Relaxed structures: amorphous Al62P25Na13 oxide

A learned potential made each cell by melting and quenching, and DFT then relaxed it at 0 K.

A cell of the glass, with its volume free (Al24Na5O61P9), relaxed in r2SCAN+rVV10:
99
Lattice="10.5453 0 0 0 10.5453 0 0 0 10.5453" pbc="T T T"
Al 1.03 4.828 0.061
O 5.018 4.961 0.212
O 4.991 0.381 0.298
O 2.671 4.282 0.307
O 7.976 5.309 0.324
P 9.162 6.299 0.41
O 3.225 9.074 0.709
P 4.071 7.82 0.768
O 9.605 1.86 0.891
O 1.826 0.681 1.078
O 10.34 5.524 1.081
O 8.839 7.572 1.078
Al 6.486 5.165 1.169
Al 1.601 9.446 1.212
O 5.44 8.229 1.297
O 3.358 6.694 1.441
Al 4 4.097 1.467
O 3.678 2.242 1.676
O 6.278 3.51 1.789
Na 8.49 9.791 1.778
Al 4.948 0.846 1.946
O 1.12 2.934 1.922
P 2.165 1.829 2.006
O 6.655 1.182 2.269
Al 10.047 2.166 2.661
O 6.343 6.048 2.666
P 6.951 2.593 2.821
O 1.186 8.908 2.779
Al 6.081 7.783 2.872
O 8.42 2.903 2.97
O 3.966 4.593 3.106
Na 1.933 6.44 3.208
O 9.993 0.472 3.291
O 7.145 9.012 3.344
O 4.384 0.074 3.41
O 2.219 1.399 3.431
Al 5.028 5.621 4.016
O 4.746 7.478 3.987
O 6.184 2.737 4.145
Al 0.432 9.561 4.192
O 0.1 2.645 4.394
P 4.191 0.108 4.939
Al 7.568 9.601 4.875
O 7.922 0.816 5.008
O 0.107 5.32 5.024
Al 9.72 0.969 5.113
Al 1.795 1.919 5.061
O 0.822 7.769 5.133
O 9.434 9.484 5.233
O 0.931 0.351 5.406
O 3.152 6.053 5.382
O 3.431 9.4 5.376
O 3.478 1.331 5.541
O 5.966 5.567 5.464
Al 3.869 7.655 5.504
O 5.614 0.174 5.556
Al 6.566 1.746 5.561
Al 10.471 3.671 5.892
P 0.314 6.564 5.882
O 7.403 8.271 6.068
O 1.747 3.438 6.235
Al 6.423 6.832 6.547
O 9.736 2.041 6.558
O 9.48 6.905 6.577
Al 2.597 5.055 6.7
Al 9.059 8.688 6.783
O 4.901 7.698 6.927
O 6.895 2.648 6.961
O 1.16 6.147 7.111
O 9.371 4.328 7.234
Na 2.047 10.218 7.215
Al 8.5 2.778 7.533
O 8.206 10.063 7.671
Al 8.83 5.823 7.944
O 7.159 6.061 7.921
O 10.401 8.773 8.021
Na 5.67 4.148 8.112
O 2.618 8.337 8.123
O 3.508 4.88 8.161
Al 4.367 8.512 8.406
O 4.208 10.341 8.55
Na 2.454 2.821 8.777
Al 1.203 7.728 8.908
O 6.3 8.799 8.899
P 7.303 9.903 8.902
O 6.521 0.721 8.988
O 4.536 2.221 9.143
O 0.036 0.954 9.314
O 8.63 2.518 9.259
P 4.967 0.829 9.387
O 9.603 6.432 9.424
Al 10.044 9.815 9.413
O 1.711 6.227 9.724
O 0.365 3.368 9.792
Al 3.487 5.599 9.792
O 4.302 7.325 9.821
P 9.927 2.191 9.996
O 8.353 9.849 10.038
O 0.681 8.913 10.349

A cell of the glass, with its volume free (Al23Na5O62P10), relaxed in r2SCAN+rVV10:
100
Lattice="10.8298 0 0 0 10.8298 0 0 0 10.8298" pbc="T T T"
Na 10.813 0.79 0.065
O 1.439 3.892 0.133
P 5.08 5.297 0.05
P 6.892 9.484 0.332
O 3.332 10.23 0.593
Na 2.255 6.06 0.731
O 7.734 8.281 0.715
P 2.331 9.089 0.664
O 5.917 6.363 0.772
O 0.918 9.612 0.785
O 7.804 2.052 1.132
O 4.293 4.538 1.132
O 4.722 1.711 1.474
P 0.865 3.759 1.525
O 6.029 9.973 1.454
O 10.52 2.795 1.58
Al 4.504 0.082 1.697
Al 7.256 6.871 1.732
O 0.45 5.201 1.926
O 2.667 8.152 1.887
O 10.201 7.88 1.985
O 9.731 0.202 2.072
Al 9.115 1.826 2.17
Al 4.727 3.193 2.283
O 8.416 5.713 2.3
O 2.005 3.344 2.423
Al 10.061 6.267 2.526
Al 10.42 9.529 2.581
O 6.364 3.728 2.783
O 3.968 10.203 3.211
O 7.093 7.491 3.369
Al 2.686 8.964 3.458
O 1.045 9.529 3.635
O 8.552 2.629 3.681
O 4.01 2.992 3.914
P 7.191 3.307 3.985
Al 2.228 3.149 4.19
O 9.414 9.246 4.211
Al 8.065 6.133 4.271
O 9.872 6.119 4.316
O 1.515 1.599 4.532
Al 7.709 8.739 4.473
O 6.39 2.303 4.831
O 1.144 4.342 4.847
O 7.471 4.577 4.819
Al 4.749 9.985 4.797
O 3.675 8.504 4.939
O 6.459 9.847 4.933
O 1.271 7.378 5.097
Al 0.152 8.954 5.141
Al 0.455 5.803 5.328
Na 10.472 2.594 5.437
Al 4.698 2.304 5.501
O 3.976 0.555 5.612
Al 2.136 0.572 5.724
O 7.913 7.365 5.659
Al 2.78 7.448 6.04
Na 7.298 0.727 6.179
O 3.349 3.334 6.176
O 1.383 9.855 6.159
O 3.277 5.813 6.387
O 10.149 8.673 6.76
O 9.057 1.721 6.906
O 0.292 5.966 7.081
O 1.713 1.425 7.196
O 5.441 2.149 7.183
P 3.458 4.494 7.167
Al 8.681 7.752 7.157
O 2.474 7.998 7.68
Al 0.902 9.008 7.748
O 4.863 4.557 7.75
O 5.709 10.268 7.886
P 9.058 2.602 8.126
O 7.829 3.549 8.136
O 5.032 7.854 8.118
O 7.478 8.604 8.135
O 10.372 3.392 8.18
O 2.398 4.327 8.252
O 9.064 6.478 8.313
Al 5.015 0.978 8.39
Al 6.088 3.428 8.482
P 10.595 6.368 8.459
P 6.049 8.912 8.467
P 1.891 0.9 8.603
O 3.385 0.625 8.841
O 1.104 10.418 8.834
O 0.226 7.779 8.92
Al 3.519 7.446 9.016
Al 0.982 3.755 9.221
O 8.983 1.756 9.43
O 6.076 1.809 9.515
O 1.354 1.948 9.546
O 0.244 5.433 9.534
O 5.959 4.413 10.036
O 4.028 6.072 10.027
O 5.854 8.992 10.043
O 2.57 8.197 10.279
Al 7.543 1.482 10.423
O 7.755 10.501 10.468
Na 9.903 8.488 10.684

A cell of the glass, with its volume free (Al24Na5O61P9), relaxed in r2SCAN+rVV10:
99
Lattice="10.6916 0 0 0 10.6916 0 0 0 10.6916" pbc="T T T"
O 0.376 0.606 0.167
O 5.897 5.626 0.153
Al 8.109 9.243 0.24
O 4.524 9.056 0.305
Na 3.342 1.418 0.398
O 2.035 8.658 0.575
Al 4.646 4.615 0.844
P 6.812 6.577 0.888
O 9.641 2.461 1.008
O 5.1 2.968 1.18
O 9.578 9.345 1.223
O 8.039 5.834 1.44
O 1.712 4.193 1.664
O 7.126 9.723 1.656
O 0.118 6.72 1.775
Al 5.373 9.635 1.755
Al 0.167 10.599 1.807
O 5.109 0.694 1.902
O 6.007 7.271 1.998
Al 1.384 7.847 2.073
O 7.221 2.133 2.155
P 5.708 2.072 2.266
O 4.241 5.298 2.401
O 1.38 1.072 2.535
Al 9.313 6.441 2.506
Al 8.904 2.24 2.667
Al 1.399 2.773 2.697
Al 8.532 9.56 2.756
O 9.436 0.509 2.865
O 2.631 6.94 2.925
O 0.935 9.365 2.858
Al 2.528 5.099 3.021
Al 4.477 7.061 3.014
O 4.524 8.933 3.103
O 8.654 7.85 3.253
O 10.495 3.285 3.352
O 5.269 2.477 3.66
O 2.656 3.369 3.751
O 9.294 5.337 3.899
Al 1.703 10.425 4.126
O 1.095 5.272 4.273
O 3.288 0.681 4.369
P 10.481 4.518 4.378
O 8.572 2.175 4.515
Al 3.759 2.358 4.649
Al 4.073 9.753 4.624
O 8.294 9.81 4.597
Al 9.255 0.548 4.786
O 4.756 6.81 4.752
Al 8.437 8.079 4.975
O 0.288 0.287 5.066
O 2.526 9.127 5.057
O 5.609 10.026 5.402
O 6.118 4.897 5.524
O 7.122 7.171 5.527
Na 2.524 6.945 5.669
O 10.221 3.959 5.774
P 5.818 6.385 5.818
O 9.89 7.753 5.881
O 6.272 1.65 6.148
Al 8.938 2.8 6.123
O 4.075 3.048 6.199
Al 5.767 3.387 6.36
P 5.911 0.233 6.611
Al 0.334 0.325 6.83
O 9.333 1.141 6.762
O 7.723 3.534 7.117
O 5.385 6.723 7.195
P 10.397 7.946 7.321
O 7.133 10.366 7.34
O 1.764 0.954 7.363
O 1.094 7.297 7.433
O 4.673 0.168 7.493
O 10.596 9.478 7.537
O 2.923 5.166 7.76
Al 3.204 0.785 8.233
O 5.666 3.852 8.197
Na 7.05 8.004 8.202
Al 8.272 0.68 8.437
O 9.434 7.457 8.36
Al 3.795 3.854 8.477
P 7.142 3.431 8.612
Al 2.135 6.423 8.619
O 7.077 1.938 8.917
O 3.569 2.238 9.035
O 9.626 1.736 9.201
O 3.206 7.734 9.28
O 7.869 4.311 9.526
O 8.408 10.03 9.499
O 2.89 10.233 9.555
Na 0.086 9.287 9.805
O 1.071 5.835 9.859
Na 9.503 5.796 9.891
O 0.845 2.963 10.169
O 3.455 4.478 10.277
P 3.182 8.9 10.25
P 10.425 1.96 10.46
Al 1.704 4.442 10.613
O 7.373 7.641 10.603

A cell of the glass, with its volume free (Al23Na5O62P10), relaxed in r2SCAN+rVV10:
100
Lattice="10.7903 0 0 0 10.7903 0 0 0 10.7903" pbc="T T T"
O 5.083 2.781 0.047
O 2.36 1.822 0.124
O 7.649 1.479 0.171
O 1.284 9.188 0.301
Al 10.69 4.246 0.474
Na 10.356 7.567 0.532
Al 3.287 3.228 0.65
O 3.015 7.367 0.606
O 8.66 3.947 0.697
P 2.693 8.87 0.738
O 3.873 4.897 0.809
O 6.469 10.202 1.041
O 7.735 6.229 1.107
P 7.326 0.623 1.368
O 0.056 5.586 1.643
Na 1.459 0.477 1.744
P 7.856 4.815 1.679
Al 5.532 2.779 1.754
O 0.136 2.91 1.869
O 8.638 0.162 1.997
O 6.486 4.223 2.025
Na 2.299 5.801 2.114
O 2.978 9.369 2.167
O 6.537 1.484 2.374
O 3.918 2.67 2.443
O 5.17 8.221 2.924
O 8.529 4.898 3.05
Al 10.19 5.462 3.227
O 7.657 8.717 3.21
P 0.202 2.746 3.38
O 1.492 7.78 3.394
O 10.405 9.406 3.464
Al 8.796 10.04 3.458
Al 3.347 8.295 3.594
O 1.51 1.996 3.714
P 6.347 8.249 3.842
O 9.842 1.877 3.906
O 3.652 6.537 3.997
O 10.014 6.991 4.015
Al 3.126 2.665 4.079
O 0.095 4.101 4.098
O 2.697 4.364 4.132
P 0.23 8.156 4.135
Na 6.737 4.531 4.518
O 6.634 6.9 4.581
O 8.301 0.072 4.965
P 3 5.582 4.985
O 6.049 9.209 5.024
O 3.343 8.969 5.144
Al 9.005 1.688 5.439
O 3.78 2.309 5.631
O 1.701 6.122 5.58
O 0.366 8.443 5.624
O 7.997 2.996 5.962
Al 7.211 10.002 6.016
O 3.943 5.201 6.127
Al 6.662 7.16 6.344
O 10.174 1.104 6.624
Al 3.727 8.54 6.737
Al 1.096 7.293 6.774
O 7.801 8.489 6.804
O 6.417 0.341 7.022
O 6.8 5.504 6.969
O 5.095 7.384 7.109
Al 3.849 2.668 7.315
Al 7.824 4.058 7.322
O 9.432 4.771 7.6
Al 4.886 5.627 7.618
O 4.208 9.991 7.576
O 2.319 8.072 7.65
O 10.196 7.143 7.761
P 10.167 0.552 8.048
O 5.015 3.857 7.981
O 1.003 5.513 8.008
P 5.304 0.119 8.061
O 9.997 9.806 8.056
Al 8.955 8.412 8.152
O 2.394 3.133 8.299
O 4.628 1.436 8.358
P 10.31 5.688 8.402
O 0.728 0.869 8.705
O 8.98 1.113 8.79
O 7.505 3.349 8.938
Na 2.132 9.915 8.929
Al 2.289 4.784 8.977
O 3.642 5.874 8.966
O 5.996 10.289 9.262
Al 5.854 3.684 9.532
O 8.204 7.763 9.54
Al 1.303 2.342 9.629
O 6.018 5.442 9.843
Al 8.697 2.454 9.942
O 10.127 5.655 9.886
O 10.402 2.907 10.032
Al 7.045 6.795 10.369
O 1.637 4.213 10.509
Al 4.323 6.279 10.624
O 3.691 9.66 10.627
O 5.557 7.693 10.68
Al 5.427 9.436 10.673

A cell of the glass, with its volume free (Al24Na5O61P9), relaxed in r2SCAN+rVV10:
99
Lattice="10.7398 0 0 0 10.7398 0 0 0 10.7398" pbc="T T T"
Al 7.348 8.958 0.438
O 1.184 9.138 0.431
Al 7.143 3.233 0.679
O 10.661 6.423 0.66
Al 8.444 1.059 1.048
O 7.494 4.931 0.967
Al 0.571 2.359 1.114
O 3.249 4.65 1.075
O 10.236 0.872 1.195
P 6.434 6.029 1.16
O 7.109 7.404 1.235
Al 2.915 9.183 1.309
O 2.227 1.92 1.496
O 7.72 10.281 1.463
Al 0.19 9.976 1.66
P 10.285 7.038 1.931
O 3.432 7.637 1.944
O 9.861 8.536 1.937
O 4.182 10.351 1.923
O 7.684 2.292 2.017
Al 3.779 5.985 2.182
Al 2.596 3.582 2.415
O 5.584 5.822 2.416
O 1.775 10.113 2.502
Al 3.171 0.856 2.572
O 0.645 3.489 2.571
O 9.194 6.293 2.707
O 0.817 7.045 2.948
O 3.853 2.478 3.214
Na 4.946 8.581 3.331
O 3.103 5.034 3.502
Na 8.447 9.255 3.544
Na 6.196 2.018 3.608
O 10.468 10.443 3.783
Al 0.217 3.43 4.311
Al 1.417 10.124 4.257
O 2.812 0.475 4.41
Al 9.012 6.074 4.412
P 0.838 7.223 4.534
O 7.351 6.347 4.762
O 1.641 8.478 4.835
Al 3.401 2.673 4.939
O 9.664 4.574 4.936
O 9.826 2.202 5.034
O 1.729 3.045 5.002
O 4.872 6.458 4.984
O 10.104 7.379 4.965
O 1.459 5.995 5.104
Al 9.979 0.527 5.215
Al 3.284 5.505 5.278
O 7.116 2.944 5.394
O 4.93 9.53 5.365
Al 4.003 0.183 5.671
O 4.755 1.723 5.715
O 8.505 10.442 5.716
O 4.1 4.015 5.843
P 6.176 6.257 5.752
Al 8.711 3.346 5.882
O 0.691 0.067 6.154
Al 5.699 3.244 6.385
O 6.257 5.044 6.658
O 6.391 7.448 6.707
Al 5.538 8.923 6.83
O 3.076 6.343 6.887
O 2.985 0.167 7.085
P 8.19 10.248 7.212
O 6.717 10.075 7.424
P 1.528 0.34 7.474
O 8.845 3.432 7.61
O 8.959 8.942 7.562
O 1.257 1.757 7.94
O 8.673 0.699 8.002
O 6.142 2.531 8.078
O 4.509 8.917 8.207
P 2.727 5.911 8.289
O 1.653 4.779 8.354
Al 7.937 2.28 8.496
O 1.179 10.04 8.502
Na 6.192 6.261 8.662
O 8.359 6.784 8.823
O 4.018 5.353 8.9
P 9.139 8.042 8.918
Al 1.694 3.101 9.037
O 10.619 7.813 8.964
O 2.287 7.11 9.109
Al 4.95 2.09 9.347
O 3.412 2.927 9.448
O 4.862 0.373 9.451
Na 10.209 5.21 9.522
Al 1.41 8.585 9.528
P 4.668 9.604 9.563
O 8.66 9.002 10.01
O 8.027 2.126 10.271
O 0.532 3.13 10.318
O 5.875 9.009 10.257
O 3.364 9.275 10.268
Al 4.251 4.421 10.392
O 5.54 3.157 10.685
O 5.451 5.897 10.733

A cell of the glass, with its volume free (Al23Na5O62P10), relaxed in r2SCAN+rVV10:
100
Lattice="10.9032 0 0 0 10.9032 0 0 0 10.9032" pbc="T T T"
O 0.945 8.562 0.028
O 0.303 2.725 0.079
O 8.234 0.401 0.533
Na 6.212 1.57 0.793
O 9.186 4.009 0.819
Al 7.65 4.847 0.769
O 2.536 10.294 0.908
Na 2.537 4.276 1.015
P 1.688 9.058 1.279
O 7.807 6.373 1.518
O 7.641 8.825 1.494
O 6.466 3.921 1.656
O 2.621 7.983 1.86
Na 5.105 9.279 1.996
Al 7.976 10.508 2.02
O 0.663 9.452 2.323
P 7.825 7.615 2.405
O 6.458 0.16 2.668
O 4.246 4.312 2.714
O 1.727 5.27 2.914
P 5.703 3.992 3.003
O 9.161 7.697 3.146
O 9.209 10.409 3.241
O 6.599 7.614 3.344
Al 10.309 9.049 3.482
O 5.796 2.645 3.647
Al 2.849 7.798 3.628
O 2.235 2.973 3.841
O 6.347 5.058 3.911
P 0.865 5.84 4.003
O 1.037 7.399 3.989
O 3.859 9.146 4.001
Al 6.623 1.16 4.087
O 0.189 1.424 4.056
Al 3.166 4.552 4.203
O 3.855 6.441 4.162
O 10.391 5.361 4.361
O 2.516 0.606 4.513
O 8.226 1.639 4.458
P 1.576 1.794 4.5
Al 5.615 6.622 4.459
Al 9.532 0.472 4.823
Na 8.429 3.767 5.034
Al 3.87 10.538 4.969
O 10.647 9.615 5.112
O 5.373 0.613 5.261
O 1.666 5.365 5.33
O 4.158 4.175 5.636
O 8.267 10.449 5.961
O 1.469 2.256 6.056
O 5.849 7.111 6.09
Al 0.338 8.53 6.321
Al 0.159 5.34 6.36
O 2.038 8.275 6.407
O 10.127 1.209 6.471
O 10.36 3.711 6.518
O 10.327 6.959 6.482
Na 3.418 6.172 6.736
P 0.101 2.349 6.846
O 3.822 10.341 6.776
O 7.024 3.571 6.917
Al 5.243 3.659 6.85
Al 5.173 0.55 7.028
P 7.878 10.162 7.361
Al 6.744 7.371 7.498
O 8.078 8.596 7.573
Al 2.976 9.056 7.591
O 6.387 10.37 7.616
O 4.731 2.122 7.739
O 8.057 6.195 7.854
O 0.966 5.423 7.986
Al 9.475 7.441 7.972
O 10.682 8.908 8.024
O 5.348 4.974 8.131
Al 7.223 4.701 8.22
O 0.56 2.324 8.283
O 3.769 7.702 8.428
O 8.613 10.842 8.48
O 2.29 9.856 8.993
O 6.113 7.744 9.094
P 0.364 5.612 9.388
O 10.306 6.807 9.41
Al 4.176 2.029 9.477
O 10.131 4.434 9.45
Al 0.622 9.472 9.453
P 4.695 7.72 9.666
Al 0.947 1.564 9.793
O 9.015 2.356 9.808
O 2.614 1.345 9.898
Al 5.165 4.886 9.883
O 10.826 0.135 9.968
Al 9.082 0.584 10.004
O 6.986 4.721 10.035
O 4.928 0.571 10.061
Al 3.441 10.536 10.286
O 4.342 3.487 10.369
O 1.319 5.476 10.489
O 4.547 6.417 10.476
O 4.392 8.918 10.535
P 9.887 3.355 10.553
